Relaxed structures from a DFT study of H at the coincidence interface of Rh(111) with TiN(001)

They can include metastable forms and reference structures, such as a clean host or a free molecule. Learned potentials proposed many of the starting structures, and made any amorphous part.

A periodic cell (HRh107), relaxed in r2SCAN:
108
Lattice="11.4019 0 0 0 11.4019 0 0 0 11.4019" pbc="T T T"
H 8.318 0.72 0.719
Rh 3.8 1.898 1.896
Rh 7.566 1.885 1.884
Rh 11.392 1.897 1.895
Rh 1.894 3.799 1.898
Rh 5.696 3.797 1.897
Rh 9.494 3.795 1.894
Rh 3.795 5.699 1.899
Rh 7.596 5.699 1.896
Rh 11.397 5.698 1.898
Rh 1.895 7.599 1.899
Rh 5.696 7.604 1.896
Rh 9.497 7.603 1.897
Rh 3.799 9.501 1.896
Rh 7.59 9.515 1.873
Rh 11.395 9.499 1.897
Rh 1.894 11.4 1.895
Rh 5.712 11.393 1.873
Rh 9.482 11.371 1.883
Rh 11.4 -0.001 3.8
Rh 1.894 1.899 3.797
Rh 5.696 1.898 3.796
Rh 9.494 1.897 3.793
Rh 3.797 3.797 3.795
Rh 7.597 3.802 3.801
Rh 11.393 3.795 3.794
Rh 1.895 5.699 3.798
Rh 5.695 5.7 3.799
Rh 9.497 5.698 3.797
Rh 3.797 7.601 3.795
Rh 7.596 7.602 3.794
Rh 11.395 7.601 3.796
Rh 1.896 9.499 3.799
Rh 5.694 9.499 3.795
Rh 9.496 9.5 3.795
Rh 3.799 11.4 3.794
Rh 7.59 11.394 3.787
Rh 1.901 0 5.703
Rh 3.795 1.901 5.697
Rh 7.596 1.898 5.698
Rh 11.396 1.9 5.697
Rh 1.894 3.799 5.697
Rh 5.695 3.801 5.698
Rh 9.497 3.799 5.696
Rh 3.794 5.699 5.697
Rh 7.597 5.705 5.703
Rh 11.397 5.698 5.697
Rh 1.895 7.598 5.697
Rh 5.694 7.599 5.699
Rh 9.499 7.599 5.697
Rh 3.795 9.498 5.698
Rh 7.596 9.5 5.698
Rh 11.398 9.499 5.698
Rh 5.696 11.4 5.698
Rh 9.496 11.4 5.697
Rh 3.802 0 7.604
Rh 1.895 1.901 7.598
Rh 5.697 1.897 7.602
Rh 9.496 1.898 7.602
Rh 3.797 3.797 7.599
Rh 7.596 3.796 7.601
Rh 11.394 3.797 7.599
Rh 1.895 5.699 7.597
Rh 5.694 5.7 7.596
Rh 9.499 5.699 7.597
Rh 3.799 7.603 7.6
Rh 7.597 7.606 7.604
Rh 11.394 7.601 7.599
Rh 1.896 9.498 7.597
Rh 5.698 9.502 7.603
Rh 9.495 9.501 7.602
Rh 7.595 11.399 7.614
Rh 11.394 11.4 7.601
Rh 3.799 1.898 9.499
Rh 7.589 1.876 9.514
Rh 11.395 1.898 9.498
Rh 1.895 3.801 9.498
Rh 5.694 3.797 9.496
Rh 9.496 3.797 9.498
Rh 3.794 5.7 9.496
Rh 7.596 5.7 9.499
Rh 11.398 5.7 9.497
Rh 1.896 7.599 9.496
Rh 5.697 7.605 9.5
Rh 9.495 7.604 9.499
Rh 3.801 9.501 9.5
Rh 7.596 9.53 9.529
Rh 11.394 9.498 9.496
Rh 1.896 11.4 9.499
Rh 5.726 11.4 9.529
Rh 9.473 11.393 9.514
Rh 1.895 1.898 11.399
Rh 5.711 1.876 11.391
Rh 9.483 1.885 11.369
Rh 3.799 3.796 11.399
Rh 7.589 3.789 11.392
Rh 11.4 3.802 11.399
Rh 1.901 5.705 11.4
Rh 5.696 5.7 11.398
Rh 9.495 5.699 11.399
Rh 3.801 7.605 11.399
Rh 7.596 7.616 11.398
Rh 11.393 7.603 11.398
Rh 1.895 9.5 11.398
Rh 5.726 9.53 11.398
Rh 9.473 9.514 11.392
Rh 3.812 11.4 11.398
Rh 11.386 11.394 11.392

A periodic cell (HN44Rh96Ti44), relaxed in r2SCAN with the first 38 atoms held:
185
Lattice="-2.6874 9.3093 0 -10.7495 0 0 0.4083 1.3822 21.9983" pbc="T T T"
N -6.881 10.196 18.382
Ti -6.222 1.343 18.542
N -8.317 1.757 18.542
N -1.761 2.547 18.546
Ti -3.831 2.932 18.534
N -5.904 3.469 18.491
Ti -7.936 3.831 18.547
N -10.029 4.297 18.529
N -3.457 5.067 18.523
Ti -5.543 5.539 18.524
N -7.606 6.022 18.494
N -11.761 6.814 18.474
N -5.158 7.612 18.507
Ti -7.256 8.15 18.543
N -9.307 8.539 18.509
Ti -4.852 9.744 18.547
Ti -10.439 2.173 18.62
Ti -1.404 4.754 18.635
Ti -9.648 6.369 18.592
Ti -3.11 7.27 18.577
Ti -11.348 8.917 18.623
N -2.752 9.334 18.558
Rh -2.211 2.111 20.636
Rh -3.568 4.478 20.612
Rh -7.611 6.613 20.608
Rh -4.902 6.829 20.635
Rh -8.946 8.991 20.632
Rh -7.676 2.021 20.659
Rh -6.253 4.283 20.658
Rh -3.489 9.085 20.696
Rh -4.891 2.052 20.825
Rh -9.053 4.38 20.77
Rh -6.227 9.084 20.819
Rh -2.175 6.724 20.885
Rh -10.283 2.064 21.022
Rh -0.878 4.394 21.004
Rh -10.323 6.718 20.964
Rh -11.631 9.037 21.001
Rh -6.687 4.53 0.898
Rh -8.045 6.854 0.938
Rh -8.046 2.213 0.956
Rh -5.342 2.225 0.957
Rh -2.683 2.229 1.022
Rh -9.364 4.552 1.042
Rh -4.014 4.58 0.957
Rh -5.338 6.9 0.972
Rh -9.401 9.182 0.954
Rh -6.687 9.216 0.986
Rh -1.301 4.543 1.15
Rh -10.697 6.893 1.117
Rh -2.656 6.869 1.099
Rh -12.038 9.216 1.14
Rh -4.014 9.198 1.053
Rh -10.696 2.223 1.154
Rh -5.359 3.768 3.13
Rh -6.698 6.088 3.142
Rh -6.688 1.443 3.173
Rh -4.027 1.441 3.168
Rh -1.329 1.439 3.23
Rh -8.015 3.77 3.184
Rh -2.688 3.769 3.213
Rh -9.352 6.101 3.237
Rh -4.031 6.096 3.19
Rh -8.041 8.419 3.174
Rh -5.371 8.423 3.183
Rh -2.656 8.422 3.242
Rh -9.342 1.449 3.275
Rh -10.692 3.775 3.273
Rh -12.048 6.1 3.264
Rh -10.691 8.431 3.271
Rh -10.711 0.669 5.401
Rh -5.375 0.66 5.398
Rh -2.678 0.656 5.361
Rh -6.707 2.982 5.413
Rh -4.033 2.987 5.359
Rh -1.312 2.992 5.379
Rh -8.035 5.317 5.424
Rh -5.376 5.318 5.355
Rh -2.659 5.316 5.365
Rh -6.721 7.646 5.375
Rh -4.006 7.639 5.361
Rh -12.045 7.66 5.437
Rh -8.017 0.666 5.479
Rh -9.355 2.998 5.459
Rh -10.701 5.336 5.456
Rh -9.373 7.649 5.49
Rh -2.668 2.212 7.498
Rh -1.326 4.538 7.537
Rh -4.015 4.552 7.49
Rh -5.359 6.883 7.499
Rh -2.663 6.855 7.525
Rh -6.714 9.204 7.54
Rh -4.008 9.183 7.513
Rh -10.73 2.214 7.559
Rh -5.366 2.206 7.571
Rh -6.683 4.521 7.584
Rh -12.072 9.202 7.618
Rh -8.005 2.211 7.727
Rh -9.379 4.542 7.68
Rh -10.729 6.898 7.704
Rh -8.032 6.884 7.661
Rh -9.367 9.188 7.784
H -8.251 5.345 8.937
Rh -3.972 1.443 9.698
Rh -1.322 1.423 9.736
Rh -5.29 3.756 9.732
Rh -2.67 3.753 9.708
Rh -4.028 6.077 9.687
Rh -5.349 8.41 9.68
Rh -9.461 1.425 9.787
Rh -10.82 3.728 9.762
Rh -6.621 6.066 9.814
Rh -1.406 6.054 9.765
Rh -2.717 8.395 9.765
Rh -7.949 8.386 10.027
Rh -10.828 8.455 10.04
Rh -6.652 1.413 10.079
Rh -8.061 3.729 10.114
Rh -9.47 6.118 10.127
Ti -1.736 2.632 12.001
Ti -3.436 5.083 11.969
Ti -5.11 7.58 12.011
Ti -4.132 0.841 12.081
Ti -8.375 1.751 12.124
Ti -5.873 3.423 12.1
Ti -10.081 4.264 12.111
Ti -7.601 5.973 12.145
Ti -11.808 6.849 12.099
Ti -2.747 9.447 12.074
N -6.272 1.33 12.193
N -7.973 3.855 12.222
N -9.68 6.375 12.219
N -7.25 8.085 12.173
Ti -9.334 8.533 12.17
N -11.384 8.919 12.182
N -10.427 2.185 12.325
N -3.807 3.001 12.311
N -1.384 4.705 12.338
N -5.51 5.523 12.297
N -3.083 7.229 12.305
N -4.787 9.779 12.287
N -6.87 10.198 14.246
Ti -6.269 1.329 14.296
N -8.343 1.739 14.28
Ti -10.428 2.172 14.338
N -1.741 2.584 14.316
Ti -3.798 3.001 14.288
N -5.894 3.429 14.273
Ti -7.979 3.854 14.315
N -10.056 4.282 14.295
Ti -1.385 4.719 14.311
N -3.448 5.118 14.316
Ti -5.516 5.542 14.298
N -7.607 5.971 14.27
Ti -9.694 6.382 14.306
N -11.764 6.82 14.28
Ti -3.093 7.244 14.298
N -5.161 7.658 14.271
Ti -7.234 8.086 14.29
N -9.321 8.511 14.265
Ti -11.407 8.925 14.319
N -2.718 9.356 14.289
Ti -4.78 9.768 14.29
N -6.267 1.326 16.416
Ti -8.346 1.735 16.414
Ti -1.74 2.581 16.447
N -3.817 3.004 16.437
Ti -5.897 3.449 16.39
N -7.975 3.861 16.434
Ti -10.051 4.276 16.442
Ti -3.443 5.106 16.448
N -5.526 5.545 16.437
Ti -7.612 6.004 16.392
N -9.683 6.402 16.437
Ti -11.76 6.82 16.436
Ti -5.158 7.637 16.406
N -7.239 8.09 16.417
Ti -9.321 8.528 16.381
Ti -2.721 9.355 16.435
N -4.794 9.767 16.441
Ti -6.867 10.187 16.361
N -10.417 2.16 16.484
N -1.374 4.691 16.481
N -3.086 7.23 16.46
N -11.397 8.939 16.454

A periodic cell (HN44Rh96Ti44), relaxed in r2SCAN with the first 38 atoms held:
185
Lattice="-2.6874 9.3093 0 -10.7495 0 0 0.4083 1.3822 21.9983" pbc="T T T"
N -6.881 10.196 18.382
Ti -6.222 1.343 18.542
N -8.317 1.757 18.542
N -1.761 2.547 18.546
Ti -3.831 2.932 18.534
N -5.904 3.469 18.491
Ti -7.936 3.831 18.547
N -10.029 4.297 18.529
N -3.457 5.067 18.523
Ti -5.543 5.539 18.524
N -7.606 6.022 18.494
N -11.761 6.814 18.474
N -5.158 7.612 18.507
Ti -7.256 8.15 18.543
N -9.307 8.539 18.509
Ti -4.852 9.744 18.547
Ti -10.439 2.173 18.62
Ti -1.404 4.754 18.635
Ti -9.648 6.369 18.592
Ti -3.11 7.27 18.577
Ti -11.348 8.917 18.623
N -2.752 9.334 18.558
Rh -2.211 2.111 20.636
Rh -3.568 4.478 20.612
Rh -7.611 6.613 20.608
Rh -4.902 6.829 20.635
Rh -8.946 8.991 20.632
Rh -7.676 2.021 20.659
Rh -6.253 4.283 20.658
Rh -3.489 9.085 20.696
Rh -4.891 2.052 20.825
Rh -9.053 4.38 20.77
Rh -6.227 9.084 20.819
Rh -2.175 6.724 20.885
Rh -10.283 2.064 21.022
Rh -0.878 4.394 21.004
Rh -10.323 6.718 20.964
Rh -11.631 9.037 21.001
Rh -6.686 4.531 0.896
Rh -8.045 6.854 0.938
Rh -8.046 2.214 0.954
Rh -5.342 2.227 0.957
Rh -2.683 2.23 1.022
Rh -9.364 4.553 1.041
Rh -4.014 4.581 0.955
Rh -5.337 6.902 0.97
Rh -9.4 9.183 0.953
Rh -6.686 9.216 0.985
Rh -1.301 4.544 1.148
Rh -10.696 6.893 1.114
Rh -2.655 6.871 1.096
Rh -12.036 9.217 1.139
Rh -4.014 9.2 1.053
Rh -10.696 2.224 1.154
Rh -5.358 3.77 3.127
Rh -6.697 6.09 3.139
Rh -6.687 1.443 3.17
Rh -4.026 1.442 3.167
Rh -1.329 1.441 3.229
Rh -8.014 3.772 3.181
Rh -2.687 3.771 3.211
Rh -9.351 6.104 3.235
Rh -4.028 6.1 3.185
Rh -8.04 8.42 3.174
Rh -5.371 8.424 3.181
Rh -2.655 8.424 3.24
Rh -9.343 1.45 3.272
Rh -10.692 3.777 3.27
Rh -12.048 6.103 3.261
Rh -10.69 8.431 3.267
Rh -5.369 5.323 5.343
Rh -10.711 0.671 5.4
Rh -5.373 0.661 5.397
Rh -2.678 0.657 5.36
Rh -9.357 3.001 5.449
Rh -6.701 2.984 5.399
Rh -4.032 2.989 5.357
Rh -1.311 2.993 5.376
Rh -10.703 5.339 5.449
Rh -8.037 5.323 5.423
Rh -2.658 5.32 5.361
Rh -6.721 7.649 5.372
Rh -4.006 7.643 5.358
Rh -12.045 7.662 5.434
Rh -8.016 0.664 5.472
Rh -9.369 7.65 5.49
Rh -2.667 2.213 7.498
Rh -1.331 4.54 7.534
Rh -4.009 4.553 7.487
Rh -5.362 6.89 7.496
Rh -2.664 6.857 7.524
Rh -6.713 9.204 7.541
Rh -4.008 9.185 7.511
Rh -10.734 2.22 7.559
Rh -5.357 2.203 7.572
Rh -6.65 4.559 7.555
Rh -12.076 9.197 7.614
Rh -8.005 2.163 7.685
Rh -9.412 4.592 7.668
Rh -10.723 6.902 7.705
Rh -8.039 6.87 7.69
Rh -9.359 9.182 7.782
H -8.018 3.789 8.478
Rh -3.97 1.444 9.703
Rh -1.322 1.424 9.735
Rh -5.294 3.76 9.734
Rh -2.67 3.755 9.708
Rh -4.031 6.079 9.686
Rh -5.349 8.406 9.682
Rh -9.461 1.421 9.793
Rh -10.813 3.737 9.759
Rh -6.64 6.065 9.79
Rh -1.404 6.055 9.766
Rh -2.715 8.398 9.762
Rh -7.951 8.37 10.02
Rh -10.826 8.452 10.036
Rh -6.645 1.405 10.091
Rh -9.453 6.112 10.109
Rh -8.07 3.747 10.214
Ti -1.737 2.63 11.998
Ti -3.436 5.084 11.963
Ti -5.111 7.578 12.008
Ti -4.133 0.838 12.08
Ti -8.376 1.745 12.133
Ti -5.866 3.42 12.11
Ti -10.087 4.268 12.119
Ti -7.602 5.978 12.128
Ti -11.807 6.848 12.093
Ti -2.748 9.446 12.072
N -6.272 1.329 12.198
N -9.679 6.372 12.21
N -7.25 8.082 12.173
Ti -9.334 8.529 12.169
N -11.384 8.919 12.184
N -10.429 2.185 12.329
N -3.809 3.002 12.315
N -7.973 3.856 12.272
N -1.384 4.703 12.341
N -5.511 5.523 12.298
N -3.084 7.228 12.306
N -4.787 9.779 12.289
N -6.869 10.197 14.247
Ti -6.269 1.327 14.299
N -8.344 1.736 14.286
Ti -10.43 2.171 14.341
N -1.741 2.583 14.318
Ti -3.794 2.998 14.291
N -5.892 3.428 14.279
Ti -7.98 3.856 14.314
N -10.058 4.282 14.301
Ti -1.388 4.722 14.312
N -3.449 5.118 14.318
Ti -5.516 5.543 14.3
N -7.607 5.973 14.273
Ti -9.691 6.38 14.308
N -11.763 6.819 14.28
Ti -3.093 7.244 14.297
N -5.161 7.658 14.271
Ti -7.234 8.086 14.293
N -9.321 8.509 14.265
Ti -11.408 8.921 14.322
N -2.718 9.354 14.29
Ti -4.78 9.766 14.291
N -6.267 1.326 16.418
Ti -8.347 1.731 16.418
Ti -1.74 2.581 16.449
N -3.818 3.004 16.439
Ti -5.896 3.449 16.393
N -7.975 3.861 16.436
Ti -10.053 4.277 16.446
Ti -3.443 5.106 16.449
N -5.526 5.545 16.439
Ti -7.612 6.005 16.397
N -9.683 6.402 16.438
Ti -11.76 6.821 16.437
Ti -5.158 7.636 16.407
N -7.239 8.089 16.418
Ti -9.32 8.526 16.381
Ti -2.722 9.355 16.436
N -4.794 9.766 16.441
Ti -6.867 10.186 16.362
N -10.417 2.159 16.486
N -1.374 4.691 16.482
N -3.086 7.23 16.46
N -11.397 8.938 16.455

A periodic cell (HN44Rh96Ti44), relaxed in r2SCAN with the first 38 atoms held:
185
Lattice="-2.6874 9.3093 0 -10.7495 0 0 0.4083 1.3822 21.9983" pbc="T T T"
N -6.881 10.196 18.382
Ti -6.222 1.343 18.542
N -8.317 1.757 18.542
N -1.761 2.547 18.546
Ti -3.831 2.932 18.534
N -5.904 3.469 18.491
Ti -7.936 3.831 18.547
N -10.029 4.297 18.529
N -3.457 5.067 18.523
Ti -5.543 5.539 18.524
N -7.606 6.022 18.494
N -11.761 6.814 18.474
N -5.158 7.612 18.507
Ti -7.256 8.15 18.543
N -9.307 8.539 18.509
Ti -4.852 9.744 18.547
Ti -10.439 2.173 18.62
Ti -1.404 4.754 18.635
Ti -9.648 6.369 18.592
Ti -3.11 7.27 18.577
Ti -11.348 8.917 18.623
N -2.752 9.334 18.558
Rh -2.211 2.111 20.636
Rh -3.568 4.478 20.612
Rh -7.611 6.613 20.608
Rh -4.902 6.829 20.635
Rh -8.946 8.991 20.632
Rh -7.676 2.021 20.659
Rh -6.253 4.283 20.658
Rh -3.489 9.085 20.696
Rh -4.891 2.052 20.825
Rh -9.053 4.38 20.77
Rh -6.227 9.084 20.819
Rh -2.175 6.724 20.885
Rh -10.283 2.064 21.022
Rh -0.878 4.394 21.004
Rh -10.323 6.718 20.964
Rh -11.631 9.037 21.001
Rh -6.689 4.529 0.898
Rh -8.048 6.853 0.938
Rh -8.05 2.213 0.957
Rh -5.346 2.225 0.959
Rh -2.686 2.229 1.02
Rh -9.367 4.55 1.043
Rh -4.017 4.58 0.956
Rh -5.341 6.899 0.972
Rh -9.403 9.182 0.953
Rh -6.69 9.215 0.987
Rh -1.305 4.543 1.149
Rh -10.699 6.891 1.118
Rh -2.658 6.868 1.1
Rh -12.04 9.216 1.143
Rh -4.017 9.198 1.053
Rh -10.7 2.223 1.155
Rh -5.364 3.769 3.131
Rh -6.703 6.087 3.143
Rh -6.693 1.443 3.172
Rh -4.031 1.44 3.167
Rh -1.334 1.439 3.229
Rh -8.019 3.772 3.185
Rh -2.691 3.769 3.213
Rh -9.354 6.099 3.239
Rh -4.035 6.097 3.19
Rh -8.045 8.417 3.175
Rh -5.375 8.422 3.184
Rh -2.661 8.421 3.243
Rh -9.348 1.451 3.275
Rh -10.695 3.776 3.274
Rh -12.051 6.099 3.265
Rh -10.696 8.428 3.27
Rh -10.718 0.669 5.402
Rh -5.38 0.661 5.398
Rh -2.684 0.655 5.361
Rh -6.711 2.987 5.412
Rh -4.039 2.989 5.357
Rh -1.319 2.993 5.378
Rh -8.044 5.317 5.441
Rh -5.383 5.318 5.355
Rh -2.666 5.315 5.366
Rh -6.727 7.645 5.374
Rh -4.014 7.637 5.362
Rh -12.049 7.657 5.439
Rh -8.026 0.665 5.467
Rh -9.365 3 5.462
Rh -10.706 5.333 5.457
Rh -9.377 7.647 5.49
Rh -2.676 2.212 7.499
Rh -1.332 4.536 7.539
Rh -4.023 4.551 7.491
Rh -5.371 6.881 7.499
Rh -2.67 6.853 7.526
Rh -6.718 9.2 7.541
Rh -4.016 9.183 7.513
Rh -10.746 2.221 7.56
Rh -5.363 2.212 7.569
Rh -6.705 4.534 7.601
Rh -12.099 9.191 7.611
Rh -8.026 2.251 7.693
Rh -9.367 4.561 7.716
Rh -10.727 6.879 7.702
Rh -8.046 6.858 7.686
Rh -9.353 9.169 7.742
H -7.836 0.789 8.872
Rh -3.975 1.44 9.695
Rh -1.333 1.424 9.738
Rh -5.306 3.762 9.727
Rh -2.678 3.751 9.711
Rh -4.038 6.074 9.689
Rh -5.355 8.406 9.681
Rh -9.487 1.432 9.828
Rh -10.815 3.737 9.756
Rh -6.648 6.059 9.778
Rh -1.411 6.054 9.765
Rh -2.736 8.388 9.77
Rh -7.944 8.359 10.029
Rh -6.631 1.415 10.123
Rh -8.068 3.765 10.101
Rh -9.456 6.103 10.097
Rh -10.843 8.425 10.064
Ti -1.732 2.635 12.009
Ti -3.433 5.085 11.966
Ti -5.108 7.578 12.015
Ti -4.127 0.841 12.08
Ti -8.374 1.758 12.138
Ti -5.87 3.427 12.111
Ti -10.076 4.269 12.105
Ti -7.601 5.969 12.122
Ti -11.805 6.843 12.106
Ti -2.744 9.447 12.072
N -6.265 1.33 12.207
N -7.97 3.856 12.214
N -9.675 6.37 12.206
N -7.248 8.084 12.17
Ti -9.331 8.527 12.175
N -11.381 8.917 12.188
N -10.424 2.188 12.324
N -3.805 3.002 12.31
N -1.381 4.706 12.337
N -5.509 5.523 12.297
N -3.08 7.23 12.304
N -4.785 9.781 12.287
N -6.867 10.197 14.247
Ti -6.264 1.328 14.296
N -8.342 1.74 14.281
Ti -10.427 2.173 14.339
N -1.739 2.585 14.314
Ti -3.795 3.002 14.289
N -5.892 3.43 14.273
Ti -7.978 3.859 14.316
N -10.053 4.283 14.293
Ti -1.382 4.719 14.312
N -3.446 5.118 14.316
Ti -5.515 5.544 14.297
N -7.605 5.971 14.267
Ti -9.688 6.378 14.306
N -11.761 6.819 14.281
Ti -3.091 7.245 14.299
N -5.159 7.658 14.269
Ti -7.232 8.083 14.289
N -9.318 8.509 14.266
Ti -11.406 8.924 14.319
N -2.716 9.357 14.289
Ti -4.777 9.768 14.29
N -6.266 1.326 16.416
Ti -8.345 1.736 16.413
Ti -1.739 2.581 16.446
N -3.816 3.004 16.438
Ti -5.897 3.45 16.389
N -7.974 3.861 16.435
Ti -10.05 4.278 16.441
Ti -3.442 5.106 16.448
N -5.525 5.545 16.437
Ti -7.611 6.003 16.393
N -9.682 6.401 16.436
Ti -11.76 6.819 16.435
Ti -5.157 7.637 16.405
N -7.238 8.089 16.416
Ti -9.319 8.526 16.381
Ti -2.72 9.355 16.436
N -4.793 9.767 16.44
Ti -6.866 10.187 16.362
N -10.416 2.16 16.484
N -1.373 4.691 16.481
N -3.085 7.23 16.46
N -11.396 8.939 16.453

A periodic cell (HN44Rh96Ti44), relaxed in r2SCAN with the first 38 atoms held:
185
Lattice="-2.6874 9.3093 0 -10.7495 0 0 0.4083 1.3822 21.9983" pbc="T T T"
N -6.881 10.196 18.382
Ti -6.222 1.343 18.542
N -8.317 1.757 18.542
N -1.761 2.547 18.546
Ti -3.831 2.932 18.534
N -5.904 3.469 18.491
Ti -7.936 3.831 18.547
N -10.029 4.297 18.529
N -3.457 5.067 18.523
Ti -5.543 5.539 18.524
N -7.606 6.022 18.494
N -11.761 6.814 18.474
N -5.158 7.612 18.507
Ti -7.256 8.15 18.543
N -9.307 8.539 18.509
Ti -4.852 9.744 18.547
Ti -10.439 2.173 18.62
Ti -1.404 4.754 18.635
Ti -9.648 6.369 18.592
Ti -3.11 7.27 18.577
Ti -11.348 8.917 18.623
N -2.752 9.334 18.558
Rh -2.211 2.111 20.636
Rh -3.568 4.478 20.612
Rh -7.611 6.613 20.608
Rh -4.902 6.829 20.635
Rh -8.946 8.991 20.632
Rh -7.676 2.021 20.659
Rh -6.253 4.283 20.658
Rh -3.489 9.085 20.696
Rh -4.891 2.052 20.825
Rh -9.053 4.38 20.77
Rh -6.227 9.084 20.819
Rh -2.175 6.724 20.885
Rh -10.283 2.064 21.022
Rh -0.878 4.394 21.004
Rh -10.323 6.718 20.964
Rh -11.631 9.037 21.001
Rh -6.686 4.532 0.898
Rh -8.045 6.855 0.938
Rh -8.046 2.215 0.956
Rh -5.342 2.228 0.957
Rh -2.682 2.231 1.023
Rh -9.363 4.553 1.042
Rh -4.014 4.582 0.956
Rh -5.337 6.902 0.972
Rh -9.4 9.184 0.954
Rh -6.686 9.217 0.985
Rh -1.3 4.545 1.148
Rh -10.696 6.894 1.115
Rh -2.654 6.871 1.1
Rh -12.036 9.218 1.141
Rh -4.013 9.2 1.054
Rh -10.696 2.225 1.154
Rh -5.359 3.772 3.13
Rh -6.698 6.091 3.142
Rh -6.688 1.445 3.172
Rh -4.026 1.443 3.167
Rh -1.328 1.441 3.23
Rh -8.015 3.775 3.184
Rh -2.686 3.772 3.212
Rh -9.349 6.104 3.238
Rh -4.03 6.1 3.19
Rh -8.04 8.421 3.175
Rh -5.37 8.425 3.183
Rh -2.654 8.424 3.243
Rh -9.342 1.452 3.275
Rh -10.691 3.778 3.272
Rh -12.046 6.103 3.264
Rh -10.69 8.433 3.269
Rh -10.709 0.672 5.402
Rh -5.373 0.662 5.396
Rh -2.677 0.658 5.362
Rh -6.703 2.99 5.4
Rh -4.031 2.993 5.358
Rh -1.31 2.996 5.376
Rh -8.039 5.322 5.439
Rh -5.375 5.322 5.355
Rh -2.656 5.32 5.364
Rh -6.721 7.649 5.374
Rh -4.006 7.642 5.361
Rh -12.042 7.663 5.438
Rh -8.014 0.668 5.479
Rh -9.355 3.006 5.459
Rh -10.699 5.339 5.454
Rh -9.37 7.652 5.489
Rh -2.665 2.216 7.495
Rh -1.32 4.542 7.535
Rh -4.008 4.559 7.488
Rh -5.363 6.887 7.498
Rh -2.662 6.859 7.524
Rh -6.715 9.204 7.543
Rh -4.007 9.186 7.512
Rh -10.731 2.224 7.558
Rh -5.344 2.204 7.554
Rh -6.697 4.555 7.586
Rh -12.07 9.202 7.62
Rh -8.03 2.216 7.693
Rh -9.368 4.571 7.71
Rh -10.72 6.895 7.703
Rh -8.04 6.865 7.686
Rh -9.364 9.179 7.779
H -6.81 2.868 8.942
Rh -3.957 1.443 9.705
Rh -1.32 1.43 9.731
Rh -2.664 3.755 9.704
Rh -4.03 6.084 9.684
Rh -5.345 8.411 9.684
Rh -9.469 1.422 9.796
Rh -10.805 3.74 9.753
Rh -5.277 3.778 9.761
Rh -6.642 6.078 9.784
Rh -1.403 6.058 9.764
Rh -2.713 8.399 9.762
Rh -7.95 8.374 10.02
Rh -10.827 8.454 10.04
Rh -6.644 1.392 10.105
Rh -8.082 3.771 10.116
Rh -9.45 6.11 10.098
Ti -1.739 2.629 12.003
Ti -3.438 5.08 11.962
Ti -5.114 7.576 12.015
Ti -4.132 0.839 12.075
Ti -8.377 1.753 12.129
Ti -5.871 3.424 12.122
Ti -10.083 4.268 12.112
Ti -7.602 5.968 12.12
Ti -11.81 6.846 12.092
Ti -2.749 9.447 12.07
N -6.272 1.327 12.205
N -7.975 3.855 12.223
N -9.68 6.371 12.205
N -7.251 8.082 12.172
Ti -9.335 8.523 12.174
N -11.385 8.916 12.181
N -10.428 2.185 12.322
N -3.806 2.997 12.315
N -1.386 4.703 12.336
N -5.512 5.524 12.3
N -3.085 7.227 12.305
N -4.789 9.778 12.29
N -6.87 10.195 14.248
Ti -6.269 1.323 14.297
N -8.345 1.737 14.28
Ti -10.429 2.171 14.337
N -1.741 2.583 14.316
Ti -3.797 2.999 14.292
N -5.895 3.428 14.274
Ti -7.983 3.857 14.316
N -10.057 4.282 14.294
Ti -1.386 4.719 14.311
N -3.449 5.117 14.318
Ti -5.517 5.543 14.3
N -7.609 5.97 14.268
Ti -9.692 6.379 14.306
N -11.764 6.819 14.279
Ti -3.092 7.242 14.296
N -5.161 7.657 14.271
Ti -7.235 8.082 14.29
N -9.322 8.508 14.265
Ti -11.409 8.923 14.318
N -2.719 9.355 14.289
Ti -4.78 9.765 14.29
N -6.268 1.325 16.416
Ti -8.347 1.734 16.414
Ti -1.74 2.58 16.447
N -3.817 3.003 16.438
Ti -5.899 3.449 16.389
N -7.975 3.86 16.435
Ti -10.051 4.277 16.441
Ti -3.443 5.106 16.449
N -5.527 5.544 16.438
Ti -7.613 6.003 16.394
N -9.684 6.401 16.436
Ti -11.761 6.819 16.436
Ti -5.158 7.636 16.406
N -7.24 8.089 16.417
Ti -9.321 8.525 16.38
Ti -2.722 9.354 16.435
N -4.794 9.766 16.441
Ti -6.867 10.186 16.363
N -10.417 2.159 16.484
N -1.375 4.69 16.481
N -3.086 7.229 16.46
N -11.397 8.938 16.453
